Relaxed structures from a DFT study of F on O's site in amorphous In-Ga-Zn oxide (In:Ga:Zn = 1:1:4)

They can include metastable forms and reference structures, such as a clean host or a free molecule. Learned potentials proposed many of the starting structures, and made any amorphous part.

A periodic cell (FGa12In12O83Zn48, charge +1), relaxed in r2SCAN:
156
Lattice="12.4607 0 0 0 12.4607 0 0 0 12.4607" pbc="T T T"
O 1.999 2.342 0.008
Zn 3.816 3.147 0.022
Zn 11.32 8.251 0.008
O 11.322 11.298 0.002
Zn 2.32 0.471 0.127
O 7.562 7.763 0.07
O 2.533 9.96 0.124
Zn 9.456 10.417 0.135
Zn 5.849 12.034 0.096
O 7.871 11.593 0.342
Zn 1.21 5.617 0.387
Zn 7.68 5.83 0.434
Zn 6.908 2.78 0.547
In 2.424 7.994 0.46
O 11.503 1.465 0.587
O 3.212 4.917 0.672
O 4.128 0.093 0.792
Ga 4.525 6.116 1.075
O 0.572 7.433 1.163
In 0.173 3.01 1.259
O 8.49 1.915 1.448
O 5.481 9.936 1.356
Ga 11.833 12.371 1.443
O 5.248 2.912 1.473
Zn 3.707 10.791 1.469
O 10.562 3.944 1.587
O 10.112 9.214 1.597
O 1.185 11.958 1.559
O 6.123 5.7 1.749
Ga 10.553 5.835 1.731
Zn 8.429 8.28 1.775
O 8.827 6.347 1.993
Zn 8.097 0.165 2.138
O 3.577 7.333 2.158
Zn 4.667 1.2 2.297
O 0.99 4.643 2.31
Zn 2.817 3.931 2.418
Zn 5.116 8.518 2.699
O 3.038 2.046 2.896
O 6.215 0.233 3.089
In 9.336 2.981 3.08
Zn 0.504 7.684 3.107
O 11.306 11.996 3.125
Zn 5.751 3.883 3.22
Zn 7.34 6.13 3.214
O 7.118 8.666 3.163
O 3.11 10.442 3.23
Ga 1.345 11 3.202
Zn 6.723 10.656 3.295
O 11.314 6.431 3.401
O 0.214 9.589 3.385
O 0.168 2.379 3.499
In 10.574 10.062 3.487
O 8.626 11.244 3.47
O 7.66 4.131 3.561
O 4.005 4.767 3.664
Ga 1.804 1.698 4.157
In 12.377 4.643 4.161
Ga 3.472 6.481 4.15
Zn 11.544 0.936 4.402
O 1.658 6.758 4.364
O 4.92 7.557 4.384
O 1.425 12.366 4.549
O 9.575 1.451 4.568
O 10.399 4.033 4.687
Zn 5.852 1.169 4.812
Zn 3.952 10.97 4.846
O 8.107 6.68 4.904
Zn 10.106 7.048 4.965
O 5.606 3.034 5.144
O 5.853 10.279 5.052
Zn 8.654 12.278 5.129
Zn 8.548 4.804 5.239
In 6.623 8.273 5.289
O 10.533 8.934 5.282
Zn 3.801 3.773 5.539
O 2.257 2.607 5.684
O 4.392 0.234 5.78
O 3.444 5.703 6.108
O 0.448 4.831 6.208
O 2.679 10.477 6.249
O 7.136 0.56 6.313
O 11.937 1.313 6.277
Zn 1.584 6.412 6.316
In 10.165 2.572 6.381
Ga 1.425 11.838 6.367
Zn 5.876 11.546 6.543
O 8.466 3.682 6.746
Zn 12.132 9.096 6.75
O 12.35 10.974 6.716
O 9.333 11.425 6.781
O 10.041 6.333 6.851
Zn 9.379 9.514 6.854
In 6.483 3.367 7.122
O 6.394 5.508 7.117
O 7.743 8.459 7.062
In 0.861 2.725 7.262
Ga 4.732 6.187 7.322
O 4.908 8.005 7.255
Zn 3.797 1.199 7.381
Zn 8.081 6.414 7.44
Zn 11.516 5.275 7.547
O 1.266 7.984 7.479
O 4.38 3.119 7.61
In 3.227 9.146 7.624
Zn 11.059 12.183 7.562
O 1.886 0.611 7.718
Zn 8.278 0.296 7.854
O 11.405 3.418 7.976
O 5.248 10.543 8.071
O 9.811 1.338 8.159
O 10.748 8.938 8.2
Zn 6.328 8.861 8.344
Zn 10.226 7.188 8.738
O 5.036 0.807 9.032
O 1.837 3.477 9.009
O 3.979 5.738 8.969
Ga 3.589 3.927 9.091
O 7.025 3.131 9.189
O 11.884 6.282 9.313
Zn 0.897 0.152 9.367
O 8.581 6.36 9.439
Ga 10.62 2.438 9.464
Ga 5.58 11.605 9.494
O 11.575 11.703 9.465
F 7.484 11.917 9.538
In 0.939 7.708 9.652
O 2.957 8.835 9.658
Zn 11.009 9.935 9.876
O 12.296 1.732 10.045
Ga 5.776 2.16 10.098
Zn 8.219 4.453 10.061
O 6.741 8.752 10.125
Zn 3.731 6.948 10.383
O 10.089 3.923 10.455
O 4.384 3.249 10.631
Zn 8.392 7.887 10.699
Zn 1.115 3.016 10.766
Zn 3.149 10.446 10.769
O 1.849 11.907 10.914
O 9.671 1.458 10.974
Zn 11.323 5.326 10.962
O 0.04 9.042 10.986
O 5.075 10.876 11.08
Zn 11.276 0.368 11.156
O 1.952 6.73 11.223
O 9.779 9.159 11.161
Zn 8.209 0.476 11.438
O 6.446 1.305 11.612
O 0.2 4.272 11.935
O 7.886 4.153 12.045
In 5.939 8.979 11.985
Zn 0.692 10.608 11.96
O 4.509 7.397 12.092
Zn 9.69 3.009 12.337
O 10.725 6.425 12.455

A periodic cell (FGa12In12O83Zn48, charge +1), relaxed in HSE06:
156
Lattice="12.4607 0 0 0 12.4607 0 0 0 12.4607" pbc="T T T"
O 1.997 2.336 0.015
Zn 3.806 3.157 0.017
O 10.761 6.419 0.015
O 11.329 11.308 0.002
Zn 2.323 0.463 0.134
O 7.555 7.769 0.061
O 2.528 9.942 0.12
Zn 9.464 10.432 0.133
Zn 5.846 12.021 0.082
O 7.878 11.613 0.343
Zn 1.197 5.623 0.399
Zn 7.673 5.838 0.44
Zn 6.902 2.787 0.547
In 2.446 7.985 0.461
O 11.519 1.466 0.603
O 3.201 4.916 0.687
O 4.13 0.073 0.796
Ga 4.521 6.105 1.074
O 0.611 7.426 1.172
In 0.172 3.013 1.254
O 5.471 9.903 1.319
Ga 11.844 12.369 1.445
O 8.484 1.931 1.456
O 5.242 2.912 1.473
Zn 3.71 10.766 1.468
O 10.557 3.944 1.604
O 10.111 9.225 1.595
O 1.187 11.952 1.562
O 6.123 5.708 1.739
Ga 10.557 5.833 1.744
Zn 8.432 8.28 1.761
O 8.834 6.353 1.989
Zn 8.085 0.174 2.135
O 3.608 7.341 2.149
Zn 4.657 1.197 2.285
O 0.972 4.623 2.331
Zn 2.806 3.932 2.432
Zn 5.175 8.485 2.678
O 3.04 2.048 2.919
O 6.213 0.243 3.099
In 9.322 2.983 3.083
Zn 0.528 7.684 3.111
O 11.315 11.992 3.123
Zn 5.737 3.872 3.23
Zn 7.35 6.11 3.211
O 7.148 8.706 3.162
O 3.1 10.462 3.231
Ga 1.339 11.003 3.204
Zn 6.742 10.681 3.332
O 11.329 6.413 3.409
O 0.208 9.594 3.378
O 0.169 2.374 3.508
In 10.583 10.065 3.475
O 8.644 11.258 3.47
O 7.651 4.126 3.561
O 3.999 4.766 3.666
Ga 1.802 1.695 4.168
In 12.338 4.597 4.155
Ga 3.511 6.488 4.154
Zn 11.539 0.938 4.401
O 1.73 6.854 4.375
O 5.021 7.475 4.352
O 9.58 1.461 4.564
O 1.421 12.366 4.558
O 10.379 4.021 4.688
Zn 5.859 1.166 4.841
O 8.124 6.677 4.897
Zn 3.939 10.96 4.854
Zn 10.116 7.052 4.969
O 5.836 10.254 5.047
Zn 8.672 12.282 5.13
O 5.605 3.033 5.161
Zn 8.535 4.797 5.243
In 6.662 8.276 5.261
O 10.529 8.943 5.265
Zn 3.795 3.77 5.542
O 2.239 2.612 5.692
O 4.391 0.227 5.788
O 3.457 5.7 6.107
O 0.437 4.848 6.17
O 7.144 0.516 6.303
O 11.923 1.316 6.283
Zn 1.593 6.412 6.284
O 2.684 10.481 6.277
In 10.155 2.57 6.384
Ga 1.432 11.838 6.373
Zn 5.865 11.525 6.534
O 8.444 3.654 6.73
O 12.369 10.975 6.738
Zn 12.131 9.104 6.759
Zn 9.385 9.517 6.846
O 9.353 11.429 6.784
O 10.041 6.327 6.854
O 7.731 8.472 7.045
In 6.469 3.403 7.134
O 6.395 5.527 7.126
In 0.854 2.711 7.263
Ga 4.728 6.193 7.325
O 4.865 8.007 7.263
Zn 3.799 1.192 7.392
Zn 11.528 5.271 7.538
Zn 8.08 6.44 7.451
O 1.257 7.971 7.491
O 4.382 3.115 7.617
In 3.187 9.122 7.625
Zn 11.065 12.188 7.563
O 1.879 0.613 7.72
Zn 8.288 0.289 7.846
O 11.41 3.414 7.96
O 5.258 10.553 8.078
O 9.8 1.356 8.162
O 10.741 8.939 8.197
Zn 6.303 8.867 8.323
Zn 10.244 7.179 8.729
O 5.035 0.808 9.041
O 1.834 3.468 9
O 3.979 5.728 8.965
Ga 3.581 3.925 9.084
O 7.001 3.153 9.19
O 11.895 6.28 9.314
Zn 0.895 0.15 9.375
O 8.589 6.377 9.438
Ga 10.621 2.443 9.462
Ga 5.586 11.611 9.492
O 11.569 11.712 9.47
F 7.484 11.927 9.536
In 0.935 7.705 9.663
O 2.934 8.838 9.651
Zn 11.004 9.939 9.87
O 12.292 1.738 10.041
Ga 5.764 2.169 10.094
Zn 8.215 4.464 10.064
O 6.698 8.721 10.112
O 10.088 3.928 10.442
Zn 3.719 6.942 10.374
O 4.37 3.249 10.625
Zn 8.37 7.911 10.686
Zn 1.114 3.013 10.768
Zn 3.152 10.442 10.775
O 1.847 11.9 10.918
O 9.674 1.47 10.985
Zn 11.327 5.321 10.965
O 0.026 9.036 10.979
O 5.079 10.871 11.066
Zn 11.275 0.382 11.162
O 1.948 6.741 11.224
O 9.766 9.171 11.155
Zn 8.199 0.504 11.443
O 6.435 1.315 11.605
O 0.205 4.269 11.942
O 7.886 4.161 12.046
In 5.921 8.953 11.968
Zn 0.692 10.598 11.954
O 4.509 7.371 12.082
Zn 9.677 3.025 12.338
Zn 11.299 8.256 12.456

A periodic cell (FGa12In12O83Zn48, charge -1), relaxed in r2SCAN:
156
Lattice="12.4607 0 0 0 12.4607 0 0 0 12.4607" pbc="T T T"
O 2.01 2.345 0.025
Zn 3.846 3.112 0.02
O 10.749 6.423 0.005
O 7.521 7.799 0.006
O 2.562 9.947 0.001
O 11.335 11.262 0.019
Zn 2.316 0.465 0.145
Zn 11.324 8.253 0.065
Zn 9.446 10.425 0.109
O 7.893 11.614 0.344
Zn 1.2 5.586 0.433
Zn 7.652 5.877 0.384
In 2.433 7.987 0.411
O 11.563 1.419 0.593
Zn 6.922 2.786 0.56
O 4.167 0.097 0.728
O 3.238 4.859 0.707
Ga 4.513 6.1 1.089
O 0.585 7.465 1.181
O 5.434 9.835 1.241
In 0.18 2.989 1.274
Zn 3.732 10.775 1.369
O 8.494 1.937 1.486
O 5.27 2.886 1.512
Ga 11.885 12.324 1.452
O 10.556 3.942 1.601
O 10.103 9.194 1.577
O 1.235 11.939 1.604
O 6.131 5.712 1.73
Ga 10.537 5.834 1.735
Zn 8.368 8.312 1.723
O 8.813 6.378 1.95
Zn 8.084 0.156 2.102
O 3.551 7.314 2.159
Zn 4.693 1.141 2.285
O 1.01 4.626 2.326
Zn 2.853 3.904 2.443
Zn 5.108 8.53 2.65
O 3.059 2.01 2.899
O 6.21 0.203 3.141
In 9.33 2.992 3.111
Zn 0.531 7.697 3.113
O 7.109 8.734 3.144
O 11.292 12.003 3.122
Zn 7.354 6.08 3.183
O 3.22 10.493 3.192
Ga 1.44 10.983 3.236
Zn 5.748 3.811 3.282
O 11.315 6.431 3.396
O 0.249 9.608 3.383
Zn 6.747 10.688 3.352
O 0.152 2.368 3.48
In 10.588 10.065 3.461
O 8.656 11.252 3.463
O 7.653 4.136 3.616
O 4.021 4.767 3.704
Ga 1.794 1.702 4.143
In 12.391 4.643 4.176
Ga 3.485 6.491 4.163
Zn 11.539 0.927 4.407
O 1.66 6.742 4.36
O 4.915 7.603 4.366
O 9.576 1.462 4.57
O 1.433 12.377 4.556
O 10.4 4.047 4.708
O 8.123 6.711 4.84
Zn 5.817 1.063 4.932
Zn 4.028 10.842 4.911
Zn 10.12 7.065 4.956
O 5.937 10.273 5.132
Zn 8.668 12.278 5.127
O 5.566 2.962 5.155
Zn 8.583 4.867 5.292
In 6.646 8.255 5.265
O 10.547 8.946 5.263
O 2.175 2.712 5.616
Zn 3.786 3.791 5.599
O 4.462 0.052 5.96
O 2.555 10.296 6.049
O 3.464 5.773 6.137
O 0.428 4.872 6.219
O 7.191 0.504 6.301
O 11.893 1.325 6.272
Zn 1.582 6.441 6.322
In 10.116 2.554 6.402
Ga 1.495 11.784 6.359
O 8.426 3.691 6.746
Zn 6.027 11.393 6.739
O 9.994 6.328 6.834
Zn 12.124 9.115 6.752
Zn 9.373 9.518 6.837
O 12.394 10.988 6.781
O 9.391 11.421 6.764
In 6.437 3.422 7.119
O 6.354 5.587 7.057
O 7.734 8.469 7.062
In 0.849 2.709 7.263
O 4.846 8.183 7.322
Ga 4.725 6.349 7.368
Zn 3.829 1.043 7.537
Zn 11.474 5.265 7.528
Zn 8.017 6.476 7.519
O 1.163 7.969 7.482
O 4.349 3.06 7.586
Zn 11.077 12.206 7.569
O 1.844 0.668 7.656
In 3.049 9.213 7.719
Zn 8.265 0.195 7.909
O 11.387 3.413 7.969
O 9.777 1.336 8.174
O 10.718 8.934 8.191
Zn 6.346 9.25 8.25
Zn 10.226 7.185 8.732
O 3.51 11.009 8.741
O 5.18 0.76 9
O 1.836 3.49 9.011
O 4.038 5.683 8.971
Ga 3.607 3.887 9.076
Ga 5.324 11.369 9.132
O 6.977 3.205 9.185
Zn 0.934 0.13 9.337
O 11.847 6.237 9.318
O 8.599 6.347 9.442
Ga 10.615 2.421 9.475
O 11.58 11.7 9.477
F 7.75 11.937 9.642
In 0.901 7.622 9.704
O 2.824 8.567 9.722
O 6.539 8.459 9.946
Zn 10.97 9.942 9.864
O 12.311 1.736 10.009
Ga 5.818 2.106 10.083
Zn 8.211 4.453 10.068
O 10.073 3.92 10.445
Zn 3.684 6.867 10.385
O 4.374 3.157 10.613
Zn 8.301 7.938 10.608
Zn 3.1 10.503 10.592
Zn 1.121 3.004 10.775
O 9.721 1.47 11.025
Zn 11.311 5.299 10.983
O 12.424 8.991 10.998
O 5.174 10.841 10.95
O 1.721 11.964 10.988
O 9.677 9.2 11.095
Zn 11.334 0.37 11.173
Zn 8.242 0.415 11.339
O 1.896 6.602 11.293
O 6.517 1.358 11.623
In 5.855 8.955 11.831
Zn 0.686 10.56 11.909
O 0.176 4.237 11.959
O 7.891 4.175 12.058
O 4.479 7.328 12.088
Zn 5.845 12.049 12.336
Zn 9.673 3.001 12.352

A periodic cell (FGa12In12O83Zn48, charge -1), relaxed in HSE06:
156
Lattice="12.4607 0 0 0 12.4607 0 0 0 12.4607" pbc="T T T"
O 2.008 2.341 0.033
Zn 3.836 3.123 0.015
O 10.774 6.412 0.02
O 7.517 7.801 0.006
Zn 11.295 8.254 0.037
O 2.554 9.93 0.011
O 11.339 11.274 0.022
Zn 9.453 10.438 0.112
Zn 2.314 0.459 0.152
O 7.899 11.629 0.337
Zn 1.185 5.594 0.439
Zn 7.645 5.879 0.394
In 2.446 7.977 0.407
O 11.576 1.423 0.609
Zn 6.918 2.785 0.552
O 4.166 0.08 0.73
O 3.23 4.86 0.718
Ga 4.509 6.094 1.085
O 0.612 7.458 1.181
O 5.428 9.81 1.219
In 0.179 2.993 1.273
Zn 3.737 10.755 1.373
O 8.489 1.949 1.491
O 5.267 2.887 1.507
Ga 11.888 12.326 1.456
O 10.553 3.941 1.617
O 10.098 9.207 1.583
O 1.23 11.935 1.606
O 6.127 5.726 1.725
Ga 10.541 5.83 1.744
Zn 8.373 8.309 1.718
O 8.821 6.379 1.948
Zn 8.07 0.162 2.095
O 3.572 7.321 2.146
Zn 4.682 1.141 2.273
O 0.993 4.612 2.343
Zn 2.843 3.91 2.454
Zn 5.152 8.499 2.631
O 3.062 2.018 2.924
O 6.207 0.216 3.145
In 9.318 2.992 3.111
Zn 0.548 7.7 3.108
O 7.128 8.755 3.145
O 11.295 12.001 3.122
Zn 7.365 6.064 3.179
O 3.209 10.512 3.195
Ga 1.433 10.989 3.237
Zn 5.735 3.801 3.289
O 11.324 6.416 3.4
O 0.243 9.616 3.375
Zn 6.762 10.708 3.387
O 0.158 2.368 3.489
In 10.596 10.07 3.454
O 8.666 11.265 3.463
O 7.645 4.128 3.608
O 4.017 4.77 3.705
Ga 1.795 1.701 4.157
In 12.356 4.612 4.168
Ga 3.512 6.497 4.168
O 4.977 7.556 4.348
Zn 11.536 0.935 4.404
O 1.714 6.816 4.362
O 9.582 1.474 4.568
O 1.43 12.378 4.563
O 10.385 4.037 4.705
O 8.132 6.703 4.838
Zn 5.823 1.07 4.946
Zn 4.014 10.839 4.914
Zn 10.124 7.069 4.961
O 5.922 10.255 5.131
Zn 8.683 12.287 5.127
O 5.567 2.97 5.171
In 6.675 8.26 5.238
O 10.541 8.953 5.246
Zn 8.571 4.853 5.287
O 2.168 2.706 5.635
Zn 3.779 3.791 5.602
O 4.454 0.057 5.953
O 3.473 5.772 6.136
O 2.556 10.298 6.07
O 0.421 4.895 6.177
O 7.194 0.481 6.295
O 11.884 1.329 6.275
Zn 1.588 6.454 6.294
In 10.113 2.556 6.404
Ga 1.496 11.783 6.362
O 8.411 3.667 6.73
Zn 6.009 11.396 6.726
O 9.998 6.321 6.837
Zn 12.131 9.122 6.77
Zn 9.381 9.522 6.828
O 12.404 10.99 6.794
O 9.401 11.426 6.762
O 7.728 8.478 7.039
In 6.429 3.449 7.128
O 6.355 5.597 7.074
In 0.845 2.687 7.269
O 4.814 8.176 7.344
Ga 4.72 6.347 7.37
Zn 3.827 1.045 7.533
Zn 11.495 5.261 7.517
Zn 8.018 6.495 7.522
O 1.165 7.966 7.494
O 4.356 3.061 7.593
Zn 11.079 12.209 7.569
O 1.838 0.662 7.659
In 3.037 9.213 7.731
Zn 8.275 0.195 7.901
O 11.398 3.409 7.955
O 9.773 1.354 8.172
O 10.711 8.936 8.19
Zn 6.33 9.221 8.245
Zn 10.244 7.174 8.718
O 3.493 10.999 8.75
O 5.17 0.758 9.003
O 1.836 3.474 9.004
O 4.031 5.675 8.967
Ga 3.6 3.885 9.07
Ga 5.3 11.368 9.134
O 6.961 3.215 9.183
Zn 0.932 0.118 9.345
O 11.861 6.237 9.317
O 8.606 6.362 9.44
Ga 10.618 2.423 9.472
O 11.573 11.705 9.479
F 7.77 11.934 9.635
In 0.904 7.621 9.712
O 2.811 8.562 9.723
Zn 10.973 9.941 9.863
O 12.309 1.737 10.005
O 6.545 8.47 9.956
Ga 5.804 2.111 10.072
Zn 8.208 4.459 10.068
O 10.073 3.921 10.431
Zn 3.675 6.863 10.378
O 4.365 3.16 10.607
Zn 8.3 7.946 10.615
Zn 3.097 10.495 10.604
Zn 1.118 2.999 10.778
O 5.17 10.827 10.945
O 9.725 1.477 11.031
Zn 11.314 5.292 10.981
O 12.427 8.989 10.989
O 1.717 11.955 10.997
O 9.694 9.192 11.113
Zn 11.336 0.379 11.177
Zn 8.232 0.432 11.326
O 1.895 6.607 11.295
O 6.506 1.362 11.609
In 5.848 8.939 11.826
Zn 0.685 10.553 11.921
O 0.178 4.232 11.965
O 7.89 4.18 12.056
O 4.483 7.311 12.077
Zn 5.837 12.046 12.317
Zn 9.663 3.007 12.353
